Relaxed surfaces of Ti3VC2Sb2 (P3m1)

Miller indices refer to the conventional cell with roughly a = 3.2 Å, c = 12.9 Å. A slab's termination, or an adsorbate's site, needn't be the most stable one. Unless it was free, the lattice is the bulk crystal's, which may come from another functional.

A (0001) slab with N added as an adsorbate (8 C, 1 N, 8 Sb, 12 Ti and 4 V atoms), relaxed in r2SCAN with the first 22 atoms held:
33
Lattice="3.2343 5.602 0 -3.2343 5.602 0 0 0 27.5406" pbc="T T F"
Sb 0 0.121 6.039
Sb 0 5.723 6.039
V 0 1.793 8.21
V -1.617 4.734 8.157
V 1.617 4.734 8.157
V 0 7.395 8.21
C 0 3.735 9.092
C -1.617 6.536 9.092
C 1.617 6.536 9.092
C 0 9.337 9.092
Ti 0 0 10.143
Ti -1.617 2.801 10.143
Ti 1.617 2.801 10.143
Ti 0 5.602 10.143
Sb 0 1.867 12.368
Sb -1.617 4.668 12.368
Sb 1.617 4.668 12.368
Sb 0 7.469 12.368
Ti 0 0 14.572
Ti -1.617 2.801 14.572
Ti 1.617 2.801 14.572
Ti 0 5.602 14.572
C 0.011 9.345 15.607
C 0.004 3.745 15.68
C -1.609 6.534 15.686
C 1.595 6.519 15.703
Ti -1.658 4.643 16.682
Ti 0.016 1.88 16.758
Ti 1.676 4.591 16.797
Ti -0.036 7.557 16.793
N 1.571 6.507 17.207
Sb 1.328 2.65 19.053
Sb 0.453 9.585 19.052

A (0001) slab with N added as an adsorbate (8 C, 1 N, 8 Sb, 12 Ti and 4 V atoms), relaxed in r2SCAN with the first 22 atoms held:
33
Lattice="3.2343 5.602 0 -3.2343 5.602 0 0 0 27.5406" pbc="T T F"
Sb 0 0.121 6.039
Sb 0 5.723 6.039
V 0 1.793 8.21
V -1.617 4.734 8.157
V 1.617 4.734 8.157
V 0 7.395 8.21
C 0 3.735 9.092
C -1.617 6.536 9.092
C 1.617 6.536 9.092
C 0 9.337 9.092
Ti 0 0 10.143
Ti -1.617 2.801 10.143
Ti 1.617 2.801 10.143
Ti 0 5.602 10.143
Sb 0 1.867 12.368
Sb -1.617 4.668 12.368
Sb 1.617 4.668 12.368
Sb 0 7.469 12.368
Ti 0 0 14.572
Ti -1.617 2.801 14.572
Ti 1.617 2.801 14.572
Ti 0 5.602 14.572
C 0 3.723 15.646
C -1.629 6.546 15.648
C 1.629 6.546 15.648
C 0 9.348 15.624
Ti 0 1.882 16.731
Ti -1.443 4.711 16.871
Ti 1.443 4.711 16.871
Ti 0 7.301 16.907
N 0 5.566 17.756
Sb -1.465 2.767 18.999
Sb 1.465 2.767 18.999

A (0001) slab (8 C, 8 Sb, 12 Ti and 4 V atoms), relaxed in r2SCAN with the first 22 atoms held:
32
Lattice="3.2343 5.602 0 -3.2343 5.602 0 0 0 27.5406" pbc="T T F"
Sb 0 0.121 6.039
Sb 0 5.723 6.039
V 0 1.793 8.21
V -1.617 4.734 8.157
V 1.617 4.734 8.157
V 0 7.395 8.21
C 0 3.735 9.092
C -1.617 6.536 9.092
C 1.617 6.536 9.092
C 0 9.337 9.092
Ti 0 0 10.143
Ti -1.617 2.801 10.143
Ti 1.617 2.801 10.143
Ti 0 5.602 10.143
Sb 0 1.867 12.368
Sb -1.617 4.668 12.368
Sb 1.617 4.668 12.368
Sb 0 7.469 12.368
Ti 0 0 14.572
Ti -1.617 2.801 14.572
Ti 1.617 2.801 14.572
Ti 0 5.602 14.572
C 0.001 3.734 15.587
C 0.001 9.335 15.588
C -1.617 6.542 15.754
C 1.616 6.542 15.754
Ti -0.001 1.945 16.738
Ti -1.616 4.628 16.714
Ti 1.618 4.628 16.715
Ti 0 7.545 16.742
Sb 0.013 3.817 18.963
Sb 0.018 9.432 18.966

A (0001) slab (8 C, 8 Sb, 12 Ti and 4 V atoms), relaxed in r2SCAN with the first 22 atoms held:
32
Lattice="3.2343 5.602 0 -3.2343 5.602 0 0 0 27.5406" pbc="T T F"
Sb 0 0.121 6.039
Sb 0 5.723 6.039
V 0 1.793 8.21
V -1.617 4.734 8.157
V 1.617 4.734 8.157
V 0 7.395 8.21
C 0 3.735 9.092
C -1.617 6.536 9.092
C 1.617 6.536 9.092
C 0 9.337 9.092
Ti 0 0 10.143
Ti -1.617 2.801 10.143
Ti 1.617 2.801 10.143
Ti 0 5.602 10.143
Sb 0 1.867 12.368
Sb -1.617 4.668 12.368
Sb 1.617 4.668 12.368
Sb 0 7.469 12.368
Ti 0 0 14.572
Ti -1.617 2.801 14.572
Ti 1.617 2.801 14.572
Ti 0 5.602 14.572
C 0.006 9.334 15.619
C 0.012 3.739 15.659
C -1.628 6.542 15.673
C 1.605 6.528 15.738
Ti 0.017 1.909 16.722
Ti 1.664 4.59 16.748
Ti -1.632 4.651 16.681
Ti -0.026 7.524 16.725
Sb 1.292 2.789 18.995
Sb 0.784 9.077 19.011
